Relaxed point defects in Cu2SiZnS2Te2 (C2)

Each is one defect in a periodic cell, named by the atoms that it adds and removes. Nearby atoms may have rearranged, and its site needn't be the most stable one. Unless it was free, the lattice is the bulk crystal's, which may come from another functional.

One Cu vacancy (Cu15S16Si8Te16Zn8), relaxed in r2SCAN:
63
Lattice="8.0741 0 7.9465 -20.1853 -11.0444 -19.8664 -4.0702 0 -19.8352" pbc="T T T"
S -20.228 -9.948 -33.601
S -20.193 -9.948 -29.946
Cu -18.195 -8.819 -29.74
Zn -14.2 -8.761 -29.737
S -16.211 -9.938 -29.443
Te -14.162 -7.104 -27.721
S -16.156 -9.937 -25.83
Cu -14.149 -8.796 -25.787
Te -14.136 -7.092 -23.871
Te -10.111 -7.146 -23.759
Cu -12.104 -5.552 -23.838
S -8.069 -4.409 -21.976
Zn -14.146 -8.725 -21.837
S -16.173 -9.948 -21.676
Cu -6.097 -3.212 -21.746
Te -10.104 -7.076 -19.906
Te -5.933 -1.442 -19.898
Te -14.157 -7.092 -19.804
Si -12.135 -5.612 -19.836
Cu -8.083 -5.516 -19.838
S -16.139 -9.948 -18.02
S -4.039 -4.41 -18.006
Cu -14.143 -8.796 -17.888
Zn -10.109 -8.689 -17.864
Zn -6.058 -3.125 -17.936
S -12.137 -9.937 -17.845
S -8.087 -4.388 -17.718
Si -8.084 -5.612 -15.892
Te -2.052 -1.584 -15.911
Te -10.115 -7.076 -15.823
S -12.082 -9.938 -14.232
S -8.079 -4.43 -14.042
Zn -14.093 -8.761 -13.938
Cu -10.097 -8.819 -13.934
Cu -6.072 -3.291 -13.891
Zn -2.032 -3.195 -13.88
S -4.065 -4.43 -13.74
Te -10.108 -7.146 -11.969
Cu -8.114 -5.552 -11.891
Si 0.022 -0.141 -11.91
Te -2.03 -1.587 -11.838
S -4.057 -4.388 -10.064
Cu -2.035 -3.284 -9.918
S -8.106 -4.41 -9.776
Zn -6.086 -3.125 -9.846
Te -6.057 -7.104 -8.007
Te -2.04 -1.587 -7.998
Cu -0.007 -0.03 -7.996
Si -8.074 -5.621 -7.947
Cu -4.062 -5.516 -7.944
Te 2 -1.599 -7.86
Si 4.011 -0.079 -7.81
Zn -2.038 -3.195 -5.955
S -4.076 -4.409 -5.805
Si -0.007 -0.079 -4.078
Si -4.037 -5.634 -3.973
Te 2.003 -1.599 -4.029
Te -2.018 -1.584 -3.924
Cu 4.011 -0.03 -3.892
Si 3.982 -0.141 0.021
Te 1.863 -1.442 0.063
Cu 2.027 -3.212 1.911
Cu 4.037 -0.024 3.973
